Relaxed structures from a DFT study of pyrrole adsorbed on β-Si3N4(0001) with 6.0 NH2 and 6.0 NH per nm²

They can include metastable forms and reference structures, such as a clean host or a free molecule. Learned potentials proposed many of the starting structures, and made any amorphous part.

A slab (C4H50N70Si45), relaxed in r2SCAN+rVV10 with the first 60 atoms held:
169
Lattice="13.1581 0 0 -6.5791 11.3953 0 0 0 30" pbc="T T F"
H 10.907 0.976 5
H 6.859 1.361 5
H 1.971 1.461 5
H 4.328 4.775 5
H 0.28 5.159 5
H 8.55 5.26 5
H -2.251 8.573 5
H 6.859 8.957 5
H 1.971 9.058 5
H 4.546 1.866 5.36
H -0.657 2.727 5.36
H 9.268 3.005 5.359
H -2.033 5.664 5.36
H 5.922 6.525 5.36
H 2.689 6.803 5.359
H 4.546 9.463 5.36
H -0.657 10.323 5.36
H -3.89 10.602 5.359
N 8.772 0 6.197
Si 10.487 0.212 6.197
Si 7.731 1.379 6.197
Si 1.52 2.207 6.197
N -0.203 2.392 6.197
N 4.609 2.426 6.197
N 8.752 2.779 6.197
N 2.193 3.798 6.197
Si 3.908 4.011 6.197
Si 1.152 5.177 6.197
Si 8.099 6.006 6.197
N -1.97 6.225 6.197
N 6.376 6.191 6.197
N 2.173 6.577 6.197
N -4.386 7.597 6.197
Si -2.672 7.809 6.197
Si 7.731 8.975 6.197
Si 1.52 9.804 6.197
N -0.203 9.989 6.197
N 4.609 10.023 6.197
N -4.406 10.375 6.197
N 4.386 0 7.649
N 10.985 1.02 7.649
N 1.97 1.372 7.649
N 6.782 1.406 7.649
Si 5.059 1.591 7.649
Si -1.152 2.42 7.649
Si 9.251 3.586 7.649
N -2.193 3.799 7.649
N 4.406 4.818 7.649
N 0.203 5.205 7.649
N 8.549 5.171 7.649
Si -1.52 5.389 7.649
Si 5.427 6.218 7.649
Si 2.672 7.384 7.649
N 4.386 7.597 7.649
N -2.173 8.617 7.649
N 1.97 8.969 7.649
N 6.782 9.003 7.649
Si 5.059 9.188 7.649
Si -1.152 10.017 7.649
Si -3.908 11.183 7.649
N 8.772 0 9.132
Si 10.492 0.201 9.1
Si 7.737 1.39 9.102
Si 1.507 2.208 9.103
N -0.22 2.391 9.096
N 4.617 2.413 9.095
N 8.761 2.791 9.095
N 2.193 3.798 9.128
Si 3.913 3.998 9.102
Si 1.159 5.189 9.102
Si 8.084 6.006 9.102
N -1.963 6.21 9.096
N 6.36 6.189 9.095
N 2.181 6.591 9.093
N -4.387 7.597 9.132
Si -2.666 7.797 9.102
Si 7.738 8.988 9.102
Si 1.505 9.804 9.102
N -0.22 9.989 9.096
N 4.618 10.012 9.095
N -4.399 10.389 9.095
N 4.385 0.001 10.65
N 10.989 1.004 10.557
N 1.949 1.375 10.557
N 6.794 1.42 10.557
Si 5.073 1.588 10.558
Si -1.16 2.41 10.558
Si 9.248 3.602 10.554
N 4.41 4.8 10.555
N 0.218 5.22 10.555
N 8.531 5.173 10.556
Si -1.5 5.387 10.558
Si 5.413 6.205 10.555
Si 2.667 7.4 10.554
N 4.386 7.597 10.644
N -2.172 8.6 10.557
N 1.952 8.974 10.556
N 6.794 9.019 10.558
Si 5.075 9.182 10.555
Si -1.166 10.005 10.557
Si -3.913 11.198 10.558
N -2.192 3.799 10.653
N -0.161 2.418 11.946
N 4.564 2.455 11.939
N 8.754 2.72 11.934
N 6.419 6.22 11.935
N -2.022 6.253 11.935
N 2.176 6.527 11.934
N -0.161 10.015 11.939
N 4.555 10.044 11.938
N -4.405 10.321 11.941
Si 10.466 0.22 12.007
Si 7.718 1.36 12.021
Si 1.539 2.21 12.021
Si 3.894 4.027 12.02
Si 1.146 5.167 12.025
Si 8.113 6.008 12.016
Si -2.684 7.824 12.022
Si 7.722 8.959 12.021
Si 1.532 9.8 12.021
N 2.191 3.799 12.174
N 8.769 7.596 12.186
N 2.188 11.392 12.185
H 4.146 1.824 12.623
H 9.497 2.694 12.627
H -0.479 3.126 12.61
H -2.397 5.622 12.64
H 2.927 6.488 12.622
H 6.077 6.893 12.62
H 4.125 9.409 12.611
H -3.648 10.276 12.622
H -0.505 10.684 12.626
N 10.951 1.095 13.439
N 6.724 1.296 13.431
N 2.103 1.384 13.43
N 4.327 4.93 13.427
N 0.152 5.1 13.416
N 8.642 5.164 13.439
N -2.244 8.722 13.432
N 6.719 8.888 13.427
N 2.094 8.972 13.43
H 11.956 1.245 13.466
H 8.276 4.225 13.541
H 1.803 0.43 13.57
H 6.049 2.034 13.567
H 5.303 5.131 13.585
H -0.514 5.834 13.597
H 1.783 8.02 13.565
H -1.262 8.913 13.571
H 6.038 9.623 13.552
H 10.653 0.601 14.274
H 7.212 1.072 14.287
H 2.034 1.927 14.28
H 3.857 4.647 14.276
H 0.544 4.736 14.274
H 8.463 5.701 14.279
H -2.676 8.392 14.284
H 7.211 8.688 14.287
H 2.017 9.506 14.284
H 10.956 2.897 14.632
N -1.68 3.357 15.37
H -2.73 5.197 15.51
H -0.195 1.853 15.65
C -0.534 2.843 15.908
C -1.892 4.615 15.853
C -0.874 4.91 16.733
C -0.009 3.785 16.768
H -0.765 5.827 17.289
H 0.879 3.668 17.368

A slab (C4H50N70Si45), relaxed in r2SCAN+rVV10 with the first 60 atoms held:
169
Lattice="13.1581 0 0 -6.5791 11.3953 0 0 0 30" pbc="T T F"
H 10.907 0.976 5
H 6.859 1.361 5
H 1.971 1.461 5
H 4.328 4.775 5
H 0.28 5.159 5
H 8.55 5.26 5
H -2.251 8.573 5
H 6.859 8.957 5
H 1.971 9.058 5
H 4.546 1.866 5.36
H -0.657 2.727 5.36
H 9.268 3.005 5.359
H -2.033 5.664 5.36
H 5.922 6.525 5.36
H 2.689 6.803 5.359
H 4.546 9.463 5.36
H -0.657 10.323 5.36
H -3.89 10.602 5.359
N 8.772 0 6.197
Si 10.487 0.212 6.197
Si 7.731 1.379 6.197
Si 1.52 2.207 6.197
N -0.203 2.392 6.197
N 4.609 2.426 6.197
N 8.752 2.779 6.197
N 2.193 3.798 6.197
Si 3.908 4.011 6.197
Si 1.152 5.177 6.197
Si 8.099 6.006 6.197
N -1.97 6.225 6.197
N 6.376 6.191 6.197
N 2.173 6.577 6.197
N -4.386 7.597 6.197
Si -2.672 7.809 6.197
Si 7.731 8.975 6.197
Si 1.52 9.804 6.197
N -0.203 9.989 6.197
N 4.609 10.023 6.197
N -4.406 10.375 6.197
N 4.386 0 7.649
N 10.985 1.02 7.649
N 1.97 1.372 7.649
N 6.782 1.406 7.649
Si 5.059 1.591 7.649
Si -1.152 2.42 7.649
Si 9.251 3.586 7.649
N -2.193 3.799 7.649
N 4.406 4.818 7.649
N 0.203 5.205 7.649
N 8.549 5.171 7.649
Si -1.52 5.389 7.649
Si 5.427 6.218 7.649
Si 2.672 7.384 7.649
N 4.386 7.597 7.649
N -2.173 8.617 7.649
N 1.97 8.969 7.649
N 6.782 9.003 7.649
Si 5.059 9.188 7.649
Si -1.152 10.017 7.649
Si -3.908 11.183 7.649
N 8.772 0.001 9.132
Si 10.493 0.2 9.102
Si 7.738 1.391 9.102
Si 1.506 2.208 9.1
N -0.218 2.39 9.095
N 4.616 2.412 9.095
N 8.759 2.792 9.094
N 2.193 3.798 9.132
Si 3.914 3.999 9.103
Si 1.159 5.19 9.102
Si 8.085 6.007 9.102
N -1.962 6.211 9.093
N 6.359 6.19 9.095
N 2.181 6.591 9.096
N -4.387 7.597 9.128
Si -2.665 7.797 9.102
Si 7.737 8.986 9.102
Si 1.506 9.805 9.102
N -0.219 9.99 9.096
N 4.617 10.01 9.095
N -4.4 10.39 9.096
N 10.992 1.002 10.558
N 1.954 1.376 10.557
N 6.793 1.42 10.557
Si 5.074 1.585 10.555
Si -1.166 2.409 10.554
Si 9.245 3.604 10.555
N -2.194 3.798 10.644
N 4.411 4.801 10.557
N 0.216 5.218 10.556
N 8.53 5.176 10.555
Si -1.505 5.385 10.554
Si 5.417 6.207 10.558
Si 2.668 7.402 10.557
N 4.387 7.598 10.65
N -2.168 8.597 10.555
N 1.954 8.976 10.557
N 6.794 9.019 10.557
Si 5.075 9.185 10.558
Si -1.164 10 10.558
Si -3.912 11.195 10.558
N -2.194 11.394 10.654
N -0.159 2.429 11.937
N 4.557 2.454 11.935
N 8.754 2.726 11.936
N -2.015 6.247 11.934
N 6.423 6.215 11.94
N 2.174 6.527 11.939
N -0.154 10.018 11.935
N 4.561 10.05 11.94
N -4.406 10.325 11.946
Si 10.477 0.228 12.021
Si 7.725 1.365 12.016
Si 1.535 2.221 12.007
Si 3.897 4.031 12.022
Si 1.142 5.168 12.021
Si 8.119 6.009 12.021
Si -2.678 7.82 12.025
Si 7.723 8.957 12.021
Si 1.538 9.807 12.022
N 8.772 0.002 12.186
N 2.192 3.804 12.185
N -4.385 7.598 12.174
H 4.168 1.823 12.63
H 9.508 2.687 12.621
H -0.494 3.119 12.61
H -2.425 5.617 12.622
H 2.925 6.49 12.626
H 6.085 6.892 12.623
H 4.144 9.417 12.622
H -3.635 10.248 12.612
H -0.512 10.659 12.64
N 10.916 1.132 13.427
N 6.729 1.325 13.44
N 2.044 1.363 13.442
N 4.339 4.923 13.432
N 0.143 5.096 13.43
N 8.685 5.184 13.428
N -2.24 8.713 13.416
N 6.725 8.88 13.429
N 2.097 8.977 13.432
H 1.666 0.42 13.465
H 6.101 2.111 13.547
H 11.893 1.355 13.552
H 8.37 4.239 13.587
H 5.315 5.139 13.568
H -0.526 5.841 13.564
H 1.771 8.032 13.572
H -1.272 8.924 13.597
H 6.048 9.617 13.568
H 10.497 0.807 14.287
H 7.281 1.201 14.279
H 1.757 1.869 14.273
H 3.901 4.612 14.287
H 0.645 4.896 14.284
H 8.675 5.732 14.276
H -2.751 8.552 14.274
H 7.232 8.673 14.279
H 2.031 9.517 14.284
H 3.558 0.447 14.648
N -2.887 11.154 15.382
H -0.769 11.149 15.532
H -4.932 10.614 15.649
C -3.905 10.412 15.909
C -1.692 10.709 15.868
C -1.947 9.672 16.738
C -3.353 9.481 16.764
H -1.209 9.116 17.293
H -3.9 8.764 17.356

A slab (C4H50N70Si45), relaxed in r2SCAN+rVV10 with the first 60 atoms held:
169
Lattice="13.1581 0 0 -6.5791 11.3953 0 0 0 30" pbc="T T F"
H 10.907 0.976 5
H 6.859 1.361 5
H 1.971 1.461 5
H 4.328 4.775 5
H 0.28 5.159 5
H 8.55 5.26 5
H -2.251 8.573 5
H 6.859 8.957 5
H 1.971 9.058 5
H 4.546 1.866 5.36
H -0.657 2.727 5.36
H 9.268 3.005 5.359
H -2.033 5.664 5.36
H 5.922 6.525 5.36
H 2.689 6.803 5.359
H 4.546 9.463 5.36
H -0.657 10.323 5.36
H -3.89 10.602 5.359
N 8.772 0 6.197
Si 10.487 0.212 6.197
Si 7.731 1.379 6.197
Si 1.52 2.207 6.197
N -0.203 2.392 6.197
N 4.609 2.426 6.197
N 8.752 2.779 6.197
N 2.193 3.798 6.197
Si 3.908 4.011 6.197
Si 1.152 5.177 6.197
Si 8.099 6.006 6.197
N -1.97 6.225 6.197
N 6.376 6.191 6.197
N 2.173 6.577 6.197
N -4.386 7.597 6.197
Si -2.672 7.809 6.197
Si 7.731 8.975 6.197
Si 1.52 9.804 6.197
N -0.203 9.989 6.197
N 4.609 10.023 6.197
N -4.406 10.375 6.197
N 4.386 0 7.649
N 10.985 1.02 7.649
N 1.97 1.372 7.649
N 6.782 1.406 7.649
Si 5.059 1.591 7.649
Si -1.152 2.42 7.649
Si 9.251 3.586 7.649
N -2.193 3.799 7.649
N 4.406 4.818 7.649
N 0.203 5.205 7.649
N 8.549 5.171 7.649
Si -1.52 5.389 7.649
Si 5.427 6.218 7.649
Si 2.672 7.384 7.649
N 4.386 7.597 7.649
N -2.173 8.617 7.649
N 1.97 8.969 7.649
N 6.782 9.003 7.649
Si 5.059 9.188 7.649
Si -1.152 10.017 7.649
Si -3.908 11.183 7.649
N 8.772 0 9.132
Si 10.494 0.2 9.102
Si 7.738 1.39 9.101
Si 1.506 2.209 9.1
N -0.219 2.391 9.096
N 4.617 2.413 9.095
N 8.76 2.792 9.095
N 2.192 3.799 9.129
Si 3.913 4 9.103
Si 1.158 5.189 9.102
Si 8.085 6.006 9.102
N -1.962 6.211 9.095
N 6.36 6.19 9.095
N 2.18 6.591 9.095
N -4.386 7.597 9.132
Si -2.665 7.797 9.102
Si 7.738 8.987 9.102
Si 1.506 9.804 9.103
N -0.219 9.989 9.095
N 4.618 10.01 9.095
N -4.398 10.388 9.095
N 10.99 1.002 10.558
N 1.955 1.376 10.552
N 6.794 1.419 10.555
Si 5.074 1.59 10.557
Si -1.162 2.408 10.558
Si 9.247 3.602 10.557
N 4.41 4.802 10.555
N 0.215 5.217 10.557
N 8.533 5.175 10.557
Si -1.504 5.386 10.558
Si 5.415 6.207 10.556
Si 2.667 7.399 10.558
N 4.386 7.597 10.648
N -2.168 8.601 10.557
N 1.951 8.973 10.557
N 6.795 9.017 10.557
Si 5.075 9.183 10.557
Si -1.163 10.007 10.557
Si -3.912 11.197 10.555
N 4.386 0.002 10.652
N -2.193 3.798 10.651
N -0.155 2.417 11.941
N 4.566 2.46 11.94
N 8.753 2.723 11.938
N 6.424 6.219 11.935
N -2.015 6.252 11.941
N 2.172 6.525 11.94
N -0.157 10.018 11.939
N 4.562 10.049 11.939
N -4.407 10.324 11.938
Si 10.477 0.226 12.02
Si 7.725 1.359 12.012
Si 1.541 2.211 12.01
Si 3.897 4.035 12.025
Si 1.144 5.162 12.019
Si 8.116 6.009 12.019
Si -2.681 7.825 12.02
Si 7.722 8.959 12.021
Si 1.537 9.803 12.022
N 2.193 3.798 12.174
N -4.385 7.598 12.184
N 2.192 11.393 12.186
H 4.145 1.827 12.618
H 9.512 2.674 12.618
H -0.487 3.103 12.618
H -2.43 5.62 12.624
H 2.934 6.468 12.617
H 6.076 6.883 12.626
H 4.144 9.415 12.62
H -3.654 10.283 12.624
H -0.504 10.683 12.628
N 10.913 1.13 13.428
N 6.715 1.314 13.426
N 2.103 1.377 13.428
N 4.317 4.948 13.423
N 0.151 5.082 13.433
N 8.677 5.175 13.427
N -2.239 8.727 13.43
N 6.724 8.89 13.428
N 2.099 8.974 13.429
H 6.105 2.116 13.523
H 8.364 4.222 13.55
H 1.744 0.439 13.555
H 11.892 1.347 13.554
H 5.294 5.147 13.582
H -0.515 5.829 13.574
H 1.805 8.017 13.562
H -1.255 8.911 13.565
H 6.051 9.63 13.567
H 10.493 0.799 14.285
H 7.245 1.152 14.273
H 1.962 1.938 14.258
H 3.873 4.645 14.282
H 0.666 4.882 14.28
H 8.593 5.704 14.284
H -2.668 8.389 14.281
H 7.209 8.661 14.284
H 2.045 9.505 14.286
H 4.437 1.595 15.186
H 6.488 2.954 15.704
N 4.429 2.397 15.797
C 5.507 3.19 16.08
H 2.349 2.439 16.294
C 3.303 2.935 16.361
C 5.068 4.245 16.845
C 3.671 4.085 17.024
H 5.683 5.042 17.231
H 3.011 4.724 17.587

A slab (C4H50N70Si45), relaxed in r2SCAN+rVV10 with the first 60 atoms held:
169
Lattice="13.1581 0 0 -6.5791 11.3953 0 0 0 30" pbc="T T F"
H 10.907 0.976 5
H 6.859 1.361 5
H 1.971 1.461 5
H 4.328 4.775 5
H 0.28 5.159 5
H 8.55 5.26 5
H -2.251 8.573 5
H 6.859 8.957 5
H 1.971 9.058 5
H 4.546 1.866 5.36
H -0.657 2.727 5.36
H 9.268 3.005 5.359
H -2.033 5.664 5.36
H 5.922 6.525 5.36
H 2.689 6.803 5.359
H 4.546 9.463 5.36
H -0.657 10.323 5.36
H -3.89 10.602 5.359
N 8.772 0 6.197
Si 10.487 0.212 6.197
Si 7.731 1.379 6.197
Si 1.52 2.207 6.197
N -0.203 2.392 6.197
N 4.609 2.426 6.197
N 8.752 2.779 6.197
N 2.193 3.798 6.197
Si 3.908 4.011 6.197
Si 1.152 5.177 6.197
Si 8.099 6.006 6.197
N -1.97 6.225 6.197
N 6.376 6.191 6.197
N 2.173 6.577 6.197
N -4.386 7.597 6.197
Si -2.672 7.809 6.197
Si 7.731 8.975 6.197
Si 1.52 9.804 6.197
N -0.203 9.989 6.197
N 4.609 10.023 6.197
N -4.406 10.375 6.197
N 4.386 0 7.649
N 10.985 1.02 7.649
N 1.97 1.372 7.649
N 6.782 1.406 7.649
Si 5.059 1.591 7.649
Si -1.152 2.42 7.649
Si 9.251 3.586 7.649
N -2.193 3.799 7.649
N 4.406 4.818 7.649
N 0.203 5.205 7.649
N 8.549 5.171 7.649
Si -1.52 5.389 7.649
Si 5.427 6.218 7.649
Si 2.672 7.384 7.649
N 4.386 7.597 7.649
N -2.173 8.617 7.649
N 1.97 8.969 7.649
N 6.782 9.003 7.649
Si 5.059 9.188 7.649
Si -1.152 10.017 7.649
Si -3.908 11.183 7.649
N 8.772 -0.001 9.129
Si 10.493 0.2 9.102
Si 7.739 1.39 9.102
Si 1.506 2.207 9.102
N -0.219 2.391 9.095
N 4.616 2.412 9.096
N 8.761 2.792 9.093
N 2.192 3.797 9.133
Si 3.913 3.998 9.103
Si 1.158 5.189 9.103
Si 8.084 6.006 9.102
N -1.96 6.213 9.095
N 6.359 6.189 9.096
N 2.18 6.59 9.095
N -4.386 7.597 9.131
Si -2.665 7.797 9.101
Si 7.737 8.986 9.102
Si 1.506 9.805 9.103
N -0.219 9.988 9.095
N 4.616 10.009 9.095
N -4.399 10.389 9.094
N 10.991 1.002 10.556
N 1.953 1.374 10.557
N 6.798 1.42 10.555
Si 5.08 1.588 10.558
Si -1.165 2.408 10.556
Si 9.247 3.602 10.554
N -2.192 3.8 10.647
N 4.406 4.801 10.557
N 0.217 5.218 10.559
N 8.532 5.175 10.555
Si -1.503 5.386 10.557
Si 5.413 6.205 10.557
Si 2.665 7.399 10.557
N 4.384 7.596 10.65
N -2.169 8.601 10.556
N 1.949 8.971 10.557
N 6.792 9.014 10.555
Si 5.072 9.183 10.557
Si -1.161 10.006 10.557
Si -3.91 11.196 10.554
N 4.387 0.001 10.655
N -0.157 2.422 11.938
N 4.561 2.458 11.934
N 8.756 2.728 11.933
N 6.419 6.213 11.938
N -2.018 6.251 11.941
N 2.174 6.521 11.939
N -0.16 10.017 11.943
N 4.563 10.05 11.939
N -4.406 10.314 11.933
Si 10.474 0.228 12.02
Si 7.727 1.367 12.024
Si 1.536 2.208 12.015
Si 3.897 4.028 12.023
Si 1.143 5.16 12.023
Si 8.113 6.001 12.02
Si -2.688 7.822 12.012
Si 7.718 8.953 12.018
Si 1.537 9.806 12.021
N 2.192 3.795 12.194
N 8.768 7.593 12.182
N 2.192 11.394 12.176
H 4.204 1.828 12.648
H 9.505 2.691 12.623
H -0.498 3.1 12.619
H -2.444 5.617 12.617
H 2.929 6.483 12.622
H 6.075 6.881 12.626
H 4.145 9.419 12.622
H -3.643 10.248 12.606
H -0.486 10.716 12.611
N 10.908 1.131 13.426
N 2.049 1.337 13.438
N 6.733 1.302 13.417
N 4.335 4.931 13.429
N 0.141 5.089 13.43
N 8.675 5.173 13.429
N -2.247 8.736 13.422
N 6.722 8.89 13.428
N 2.096 8.977 13.431
H 1.644 0.408 13.489
H -1.259 8.933 13.516
H 11.884 1.338 13.578
H 6.084 2.05 13.605
H 8.36 4.224 13.57
H 5.316 5.117 13.583
H -0.533 5.83 13.558
H 1.783 8.027 13.568
H 6.045 9.627 13.563
H 10.447 0.844 14.278
H 7.131 0.945 14.274
H 1.826 1.852 14.282
H 3.876 4.643 14.28
H 0.633 4.884 14.288
H 8.612 5.711 14.282
H -2.627 8.349 14.277
H 7.21 8.667 14.284
H 2.026 9.517 14.283
H 3.796 0.144 14.57
N 4.41 0.367 15.34
H 3.935 2.435 15.481
H -1.2 9.89 15.65
C 4.555 1.63 15.839
C -1.254 10.931 15.918
C 6.06 0.277 16.819
C 5.571 1.608 16.768
H 5.916 2.448 17.348
H 0.266 11.294 17.454
